Relaxed structures: amorphous La50Si39Mg11 oxynitride with 22% N

A learned potential made each cell by melting and quenching, and DFT then relaxed it at 0 K.

A cell of the glass, with its volume free (La21Mg4N13O48Si16), relaxed in r2SCAN+rVV10:
102
Lattice="11.4609 0 0 0 11.4609 0 0 0 11.4609" pbc="T T T"
La 3.922 0.977 0.087
O 11.41 8.225 0.07
O 6.562 0.677 0.404
O 1.799 2.215 0.439
O 1.307 5.359 0.369
Si 0.19 2.05 0.65
La 9.311 8.103 0.825
O 11.374 0.401 0.932
Si 7.506 1.87 0.93
O 6.531 9.181 0.911
La 4.349 8.823 1.063
Si 9.857 11.178 1.113
La 7.466 5.113 1.377
O 8.901 1.079 1.536
O 11.223 2.754 2.048
N 3.519 11.448 2.082
O 7.14 2.65 2.304
La 0.242 5.304 2.431
N 9.734 10.112 2.435
O 7.839 7.214 2.511
La 7.157 10.688 2.523
O 9.329 4.714 2.595
Mg 9.38 2.756 2.817
O 2.332 3.788 3.04
La 1.673 1.282 3.085
O 4.262 9.368 3.539
Si 4.129 11.028 3.619
O 11.284 8.106 3.739
Si 10.751 9.644 3.697
O 5.601 0.273 3.827
O 2.131 6.284 3.867
O 0.551 10.66 3.9
Si 7.612 7.589 4.063
Si 2.775 4.821 4.216
La 5.72 2.598 4.416
O 6.044 7.065 4.425
O 8.348 0.272 4.534
O 6.99 4.638 4.547
N 7.385 9.211 4.451
O 8.978 2.814 4.696
N 4.373 4.803 4.685
O 11.059 4.725 4.767
Mg 8.986 4.865 4.817
La 2.259 8.618 4.798
N 3.14 0.118 4.905
O 0.524 2.097 4.929
O 8.697 6.893 5.042
Si 5.795 5.584 5.092
O 9.913 9.79 5.246
Si 8.336 10.263 5.298
Si 0.429 3.584 5.542
Si 8.52 1.586 5.601
O 1.966 4.211 5.607
La 0.283 0.007 6.27
N 6.998 1.75 6.314
O 4.194 2.352 6.285
La 10.801 7.356 6.35
Si 3.728 0.79 6.379
O 0.811 9.242 6.44
O 9.609 1.005 6.614
La 5.771 8.43 6.606
O 5.792 5.878 6.699
O 7.592 10.462 6.771
O 9.499 5.26 6.934
N 3.519 8.336 6.912
O 11.338 3.308 7.082
Si 6.611 0.37 7.204
N 5.004 11.315 7.175
La 3.66 4.63 7.305
O 2.413 0.707 7.407
O 1.485 6.441 7.458
Si 10.064 4.071 7.886
Si 2.634 7.449 8.067
Mg 9.255 1.23 8.52
O 11.048 0.392 8.644
N 8.795 3.253 8.643
O 10.092 7.782 8.556
La 3.345 10.269 8.693
O 7.231 0.604 8.751
La 8.22 6.37 8.863
N 3.623 6.446 9.068
N 6.234 7.975 9.076
O 1.828 8.478 9.145
La 1.221 2.065 9.166
O 3.15 3.397 9.208
O 10.918 4.672 9.153
La 6.501 2.993 9.366
O 5.981 5.253 9.538
Si 5.198 6.748 9.718
La 0.423 6.56 10.019
La 0.019 10.071 10.02
O 2.001 0.048 10.11
La 6.953 10.12 10.255
Mg 9.573 3.926 10.523
O 4.586 10.271 10.699
O 10.847 2.479 10.815
N 8.907 5.925 11.119
La 3.442 4.636 11.199
N 9.26 10.409 11.195
O 7.969 2.997 11.335
O 5.092 3.053 11.376
O 4.883 6.763 11.391

A cell of the glass, with its volume free (La20Mg5N14O46Si16), relaxed in r2SCAN+rVV10:
101
Lattice="11.274 0 0 0 11.274 0 0 0 11.274" pbc="T T T"
O 1.458 1.035 0.058
O 3.389 4.735 0.447
O 0.024 10.004 0.441
O 5.408 0.941 0.635
N 3.519 7.525 0.601
La 4.749 9.584 0.709
N 6.548 4.622 0.827
O 9.992 1.264 0.908
N 0.447 3.705 1.053
O 10.667 6.201 1.283
La 1.175 8.009 1.269
La 7.765 2.019 1.354
O 8.401 9.715 1.352
O 3.443 2.473 1.739
Si 10.689 2.498 1.664
Mg 4.743 4.188 1.721
N 6.146 7.828 1.764
O 2.615 9.999 1.798
Si 4.712 1.512 1.986
Si 10.823 4.794 2.107
N 9.468 3.66 2.306
Si 7.525 8.667 2.261
Mg 4.154 7.123 2.564
La 10.547 10.757 2.731
O 5.736 2.513 2.772
O 8.575 7.539 2.828
O 4.453 0.207 2.925
La 7.274 5.52 2.887
O 0.037 1.783 3.062
Si 3.195 10.469 3.228
O 4.892 5.444 3.316
O 2.262 6.85 3.252
O 0.205 8.719 3.394
O 7.009 9.677 3.491
N 8.405 0.947 3.589
La 2.031 2.878 3.645
N 0.159 4.953 3.665
O 3.888 9.128 3.892
O 2.12 11.112 4.234
Si 1.42 5.892 4.253
Si 7.877 10.828 4.395
La 9.669 2.707 4.714
La 9.834 7.521 4.697
O 7.622 3.97 4.813
N 9.267 9.88 4.861
O 2.45 4.844 5.005
O 3.511 2.088 5.253
La 5.799 2.225 5.276
Mg 4.289 5.497 5.26
La 5.76 8.61 5.421
La 1.87 8.827 5.388
O 0.756 6.744 5.492
N 7.323 6.653 5.574
N 6.736 10.99 5.678
O 0.506 2.725 5.977
Si 7.128 4.974 6.081
O 3.775 7.299 6.102
O 0.348 10.584 6.165
Si 10.031 10.348 6.327
N 5.55 4.463 6.466
La 1.989 1.032 6.588
N 9.24 0.392 7.018
Si 7.543 0.168 7.117
La 1.085 4.683 7.22
O 9.961 8.789 7.15
O 8.239 4.766 7.29
O 3.039 10.129 7.377
O 6.97 1.692 7.473
O 1.188 8.109 7.82
O 5.802 8.206 7.833
O 10.512 6.318 7.934
La 8.014 6.964 7.981
Si 10.935 7.888 8.206
La 3.394 7.708 8.348
O 2.89 4.042 8.351
Mg 4.808 4.501 8.384
N 7.185 10.465 8.464
O 3.255 1.056 8.83
La 9.502 2.068 8.946
Si 3.197 10.704 8.918
Si 6.07 9.355 8.979
O 0.061 3.605 9.151
La 5.821 1.244 9.483
O 10.865 0.18 9.575
O 6.11 3.604 9.59
N 4.598 10.003 9.554
O 10.262 8.095 9.675
O 4.503 6.143 9.771
O 1.954 10.178 9.866
O 7.557 5.938 10
O 1.774 6.22 10.21
La 10.437 5.422 10.337
O 6.707 8.603 10.291
O 7.916 1.007 10.431
La 8.959 10.09 10.418
O 8.665 3.699 10.522
La 2.1 3.06 10.554
Si 7.174 4.418 10.553
Si 0.753 11.048 10.661
Si 3.264 6.142 10.938
Mg 6.139 6.826 11.165

A cell of the glass, with its volume free (La21Mg4N13O48Si16), relaxed in r2SCAN+rVV10:
102
Lattice="11.4154 0 0 0 11.4154 0 0 0 11.4154" pbc="T T T"
O 10.795 1.571 0.227
La 1.55 5.179 0.195
Si 5.094 5.31 0.301
O 10.566 10.232 0.31
Si 9.727 0.231 0.431
La 6.576 10.475 0.386
O 5.546 3.795 0.735
O 6.299 6.344 0.663
N 1.941 3.001 0.997
Si 0.726 1.877 1.235
O 3.783 5.768 1.179
La 8.449 7.446 1.326
O 1.267 0.359 1.509
O 6.482 1.28 1.701
N 8.794 4.929 1.712
O 2.413 8.78 1.861
N 9.004 0.276 1.955
La 3.749 1.294 2.047
O 6.962 8.804 2.012
La 4.774 7.936 2.157
N 0.153 5.083 2.345
O 4.943 10.43 2.294
O 11.319 2.248 2.665
La 6.846 4.109 2.74
Si 7.668 0.907 2.757
Si 9.93 5.338 2.912
Si 0.186 3.724 3.342
La 3.267 4.796 3.347
O 0.234 8.275 3.256
O 4.703 3.022 3.441
Si 1.875 8.439 3.357
La 11.214 11.071 3.458
N 9.422 6.794 3.586
O 7.944 2.188 3.749
O 5.54 6.039 3.678
Si 5.553 10.503 3.797
O 2.563 7.038 3.868
O 6.988 11.278 3.91
O 2.136 0.966 3.985
O 10.131 4.039 4.137
Si 10.418 7.936 4.319
O 1.392 3.705 4.426
O 9.677 9.411 4.396
O 4.406 0.073 4.481
N 2.047 9.707 4.467
O 5.609 9.123 4.614
Si 2.777 11.155 4.844
Mg 9.505 2.241 4.931
O 11.014 1.02 5.255
Si 5.618 5.732 5.32
O 6.776 4.525 5.378
Mg 1.473 2.035 5.521
La 5.532 2.441 5.565
O 4.152 5.051 5.621
N 10.893 7.572 5.916
La 7.874 8.704 5.898
La 1.542 5.838 6.128
O 6.07 6.928 6.309
O 3.41 2.427 6.516
N 2.526 11.327 6.521
O 8.785 2.084 6.743
La 4.401 8.963 6.868
O 5.117 0.412 6.997
La 0.9 9.475 6.975
N 2.304 7.677 7.093
O 0.84 2.67 7.212
Si 3.59 0.966 7.312
La 8.342 4.208 7.409
Si 10.329 6.969 7.419
N 10.648 5.334 7.519
O 9.243 10.512 7.489
O 6.633 9.483 7.609
La 10.798 1.177 7.833
O 6.403 2.771 7.795
O 8.736 7.296 7.755
La 7.252 0.29 7.999
Mg 2.317 3.128 8.305
O 11.222 7.774 8.588
N 3.436 1.483 8.943
Mg 1.755 6.97 8.907
O 4.628 7.671 8.854
Si 11.254 4.646 8.956
O 10.341 3.235 9.081
N 1.545 4.865 9.065
O 0.332 10.642 9.113
N 3.544 10.074 9.265
La 6.701 6.989 9.394
La 9.722 9.44 9.458
O 7.613 4.559 9.643
Si 4.057 0.161 9.845
La 5.524 3.023 9.785
O 5.723 0.433 9.917
Si 3.911 8.585 9.993
O 4.79 5.239 10.132
O 8.705 0.298 10.539
O 10.762 5.281 10.47
O 2.472 7.884 10.454
O 7.901 8.539 10.66
La 9.212 3.692 11.148
O 4.939 8.718 11.25
La 1.57 10.146 11.193
O 3.612 0.226 11.414

A cell of the glass, with its volume free (La19Mg5N13O46Si16), relaxed in r2SCAN+rVV10:
99
Lattice="11.1907 0 0 0 11.1907 0 0 0 11.1907" pbc="T T T"
Si 9.627 3.965 0.164
La 2.24 4.869 0.168
La 6.247 9.126 0.182
O 0.069 3.597 0.261
La 10.501 7.527 0.29
N 8.623 10.687 0.334
O 2.661 0.163 0.628
O 4.127 6.511 0.663
La 7.463 1.581 1.003
O 5.251 0.38 1.108
O 6.318 5.057 1.139
O 1.515 7.129 1.232
O 3.09 3.09 1.296
O 4.002 9.289 1.266
Mg 8.22 5.771 1.524
O 11.016 9.641 1.461
O 8.019 7.694 1.604
Si 3.871 10.894 1.63
Si 9.662 10.513 1.675
N 9.045 3.581 1.812
O 10.109 0.663 2.524
La 0.138 2.928 2.587
O 10.577 6.707 2.72
O 6.006 2.983 2.757
Si 6.114 4.704 2.772
O 1.554 5.035 2.751
Si 1.027 6.613 2.76
La 3.962 7.442 2.852
O 6.116 8.919 2.851
O 8.727 9.791 2.861
Si 7.683 8.502 2.974
O 3.494 10.956 3.221
O 6.848 0.469 3.542
Si 8.671 3.916 3.491
N 7.57 5.197 3.475
N 4.817 5.367 3.538
La 1.162 10.002 3.535
La 3.404 3.41 3.647
N 1.707 7.645 3.948
Si 6.557 1.993 4.032
O 10.074 4.255 4.285
O 1.113 2.163 4.508
N 8.078 2.592 4.472
O 7.952 7.968 4.476
La 8.978 0.018 4.852
O 10.734 9.52 4.949
La 5.145 10.321 4.918
O 5.264 1.853 4.978
La 10.087 7.104 5.116
O 4.505 8.065 5.187
La 6.224 6.353 5.551
O 3.409 3.922 5.788
Mg 2.629 7.93 5.928
Si 0.854 1.942 6.137
O 10.805 0.805 6.222
O 2.491 9.951 6.168
O 7.112 10.601 6.4
Mg 4.204 2.211 6.495
La 9.215 3.551 6.532
O 8.696 5.828 6.622
N 2.33 1.437 6.79
O 0.702 7.354 6.902
O 9.122 8.984 7.073
N 0.267 3.2 7.175
O 4.57 0.15 7.271
Si 2.925 11.143 7.272
Si 7.629 9.444 7.441
La 0.106 9.836 7.373
O 6.636 8.194 7.575
La 2.44 4.247 7.73
N 5.546 5.711 7.677
O 8.012 1.888 7.836
O 2.943 7.448 8.045
Mg 6.382 0.648 8.129
O 4.842 2.955 8.117
Si 1.362 7.158 8.404
Mg 4.944 7.529 8.503
Si 5.511 4.359 8.647
O 2.205 10.75 8.692
La 8.082 6.42 8.844
O 7.176 4.083 8.93
O 7.606 10.324 8.899
O 1.2 5.77 9.197
Si 7.715 2.539 9.328
O 10.25 10.877 9.273
La 0.136 1.958 9.398
O 0.701 8.307 9.365
O 2.141 2.945 9.673
O 4.714 9.089 9.747
Si 8.955 10.166 9.934
O 8.951 8.521 9.964
N 6.508 1.621 10.071
N 4.677 4.532 10.151
N 9.101 2.729 10.286
O 6.256 6.843 10.368
La 2.625 9.272 10.492
La 4.086 1.997 10.586
N 9.278 5.57 10.958
Si 5.337 5.721 11.134

A cell of the glass, with its volume free (La21Mg4N13O46Si15), relaxed in r2SCAN+rVV10:
99
Lattice="11.3399 0 0 0 11.3399 0 0 0 11.3399" pbc="T T T"
N 1.704 0.656 0.078
N 7.636 1.87 0.102
O 7.871 5.162 0.184
La 0.397 9.95 0.748
O 3.227 5.07 0.754
O 6.757 10.742 0.802
O 4.313 1.326 0.895
O 4.851 8.279 0.924
Si 8.017 0.429 1.023
O 10.522 8.052 1.128
O 0.442 4.73 1.212
N 9.552 11.044 1.167
Si 2.715 1.23 1.305
O 2.096 2.805 1.5
O 9.587 3.009 1.521
Si 7.936 2.675 1.631
Si 1.999 4.43 1.574
La 8.459 8.832 1.698
Si 7.632 5.392 1.792
O 2.048 8.375 1.968
N 6.548 6.677 2.187
N 7.039 3.919 2.403
O 9.086 5.843 2.408
Si 5.417 7.948 2.405
N 7.686 1.238 2.613
Mg 10.314 4.328 2.795
La 5.294 0.17 2.885
N 2.717 0.521 2.856
O 2.303 4.912 3.108
O 6.051 9.205 3.229
La 4.907 4.913 3.265
O 4.118 7.372 3.308
Si 2.573 8.046 3.449
O 0.391 10.372 3.379
La 9.956 0.816 3.453
Si 1.86 10.891 3.869
O 8.918 8.708 4.117
O 9.658 2.963 4.177
O 2.815 9.537 4.227
O 11.291 4.988 4.389
Si 1.465 5.525 4.399
N 1.597 7.182 4.504
O 4.513 3.308 4.759
La 8.2 6.45 4.797
La 7.383 2.638 4.986
O 5.896 0.643 5.054
O 6.236 5.382 5.072
O 8.733 0.604 5.375
La 10.918 8.735 5.352
O 1.463 11.297 5.476
O 2.22 4.646 5.595
La 7.264 9.948 5.566
Mg 10.679 3.587 5.671
O 2.838 2.025 6.028
Si 3.454 3.551 5.976
O 8.847 4.534 6.359
O 7.252 7.739 6.462
O 9.994 6.86 6.647
Si 1.653 1.133 6.687
O 3.561 7.228 6.831
La 2.948 9.33 6.762
O 9.596 9.794 6.789
N 0.244 2.031 6.958
O 5.077 10.049 7.115
O 7.347 2.215 7.348
La 5.488 6.16 7.276
La 5.179 1.291 7.42
Si 9.68 5.462 7.405
N 4.038 4.017 7.451
O 11.095 4.561 7.488
O 0.912 8.401 7.542
La 9.204 0.605 7.663
O 2.388 0.314 7.896
La 1.939 5.933 7.864
Si 0.144 3.096 8.33
N 7.341 10.589 8.302
La 8.623 8.438 8.494
Si 5.822 9.912 8.614
O 9.049 5.703 8.864
O 5.927 8.322 9.004
O 10.096 2.601 9.13
Si 0.673 8.593 9.176
O 6.047 5.064 9.341
N 1.331 3.481 9.439
O 5.458 2.206 9.523
La 7.585 3.416 9.471
O 3.554 6.167 9.493
O 10.612 9.307 9.576
O 4.814 10.836 9.564
O 0.618 6.989 9.726
Mg 2.745 11.104 9.815
La 3.817 3.819 9.855
N 1.996 9.262 9.956
La 6.213 6.835 10.776
Mg 5.737 0.786 10.88
O 8.26 7.812 10.878
La 0.053 2.403 11.242
La 10.126 6.294 11.179
La 2.808 7.465 11.206

A cell of the glass, with its volume free (La19Mg5N13O46Si16), relaxed in r2SCAN+rVV10:
99
Lattice="11.1303 0 0 0 11.1303 0 0 0 11.1303" pbc="T T T"
La 9.088 7.478 0.15
Si 7.475 3.456 0.202
O 6.554 7.797 0.433
N 5.223 10.31 0.469
N 5.813 3.214 0.645
O 8.063 4.942 0.607
O 8.291 10.128 0.615
O 8.459 2.352 0.928
Si 3.695 10.904 0.915
N 10.883 6.149 1.081
O 3.584 4.788 1.158
O 0.275 2.976 1.269
Si 5.744 8.937 1.31
O 2.678 9.67 1.449
La 10.302 0.65 1.535
O 10.698 8.739 1.647
La 2.502 2.484 1.771
La 6.232 5.889 1.817
O 4.456 7.923 1.791
La 6.624 0.709 2.053
Si 0.223 7.311 2.246
O 4.038 0.65 2.303
La 9.725 4.36 2.383
N 1.957 7.198 2.435
Si 3.058 8.483 2.58
O 6.48 9.317 2.72
O 8.125 6.708 2.782
Mg 3.196 5.467 2.989
O 1.241 0.686 3.075
O 8.57 0.292 3.194
O 7.356 3.63 3.478
O 10.445 2.305 3.715
N 3.336 3.505 3.749
La 8.718 8.883 3.664
O 10.713 7.26 3.761
O 5.069 5.839 3.851
Mg 5.362 3.705 3.98
N 3.279 8.97 4.134
O 5.881 0.862 4.443
Si 0.484 1.377 4.352
La 3.363 0.146 4.502
O 9.741 4.586 4.836
La 8.484 1.879 4.944
O 10.674 0.237 5.12
Si 2.468 3.451 5.201
La 7.666 5.504 5.175
La 5.06 7.894 5.225
N 1.682 1.906 5.412
La 1.217 7.532 5.409
O 7.49 7.851 5.394
N 1.385 4.756 5.46
O 6.034 3.902 5.78
Si 6.113 0.246 5.98
Si 10.924 4.449 5.977
O 10.279 8.978 6.117
O 7.645 10.82 6.053
O 1.557 9.961 6.179
O 4.998 10.166 6.23
Si 11.104 10.37 6.373
O 3.569 3.434 6.487
O 10.528 3.035 6.746
O 3.221 7.529 6.658
Si 5.158 3.056 6.842
N 5.797 1.518 7.02
O 10.637 5.786 6.993
Mg 1.008 1.882 7.345
La 8.202 8.741 7.421
O 8.228 4.925 7.454
N 10.862 0.103 7.793
O 5.951 6.75 7.94
La 3.163 9.774 7.994
La 3.711 5.761 8.096
Si 9.528 5.552 8.207
O 5.26 3.746 8.298
O 3.315 1.009 8.46
Mg 6.703 4.982 8.724
O 9.095 6.946 8.904
La 9.594 2.168 9.043
N 1.115 2.474 9.253
O 10.087 4.56 9.345
Si 10.942 10.431 9.298
O 7.072 9.176 9.414
O 1.108 9.444 9.395
N 7.836 0.637 9.489
La 5.746 1.489 9.454
O 1.983 6.099 9.488
O 3.849 8.229 9.503
O 9.554 9.509 9.529
Si 2.552 1.772 9.711
O 7.523 3.379 9.708
Mg 5.734 7.744 9.683
Si 8.089 10.277 10.131
O 3.448 3.237 10.27
O 5.2 5.467 10.311
O 10.753 0.406 10.463
La 0.882 4.434 10.566
La 2.059 7.851 10.861
N 2.854 0.801 11.062
Si 4.551 4.175 11.097
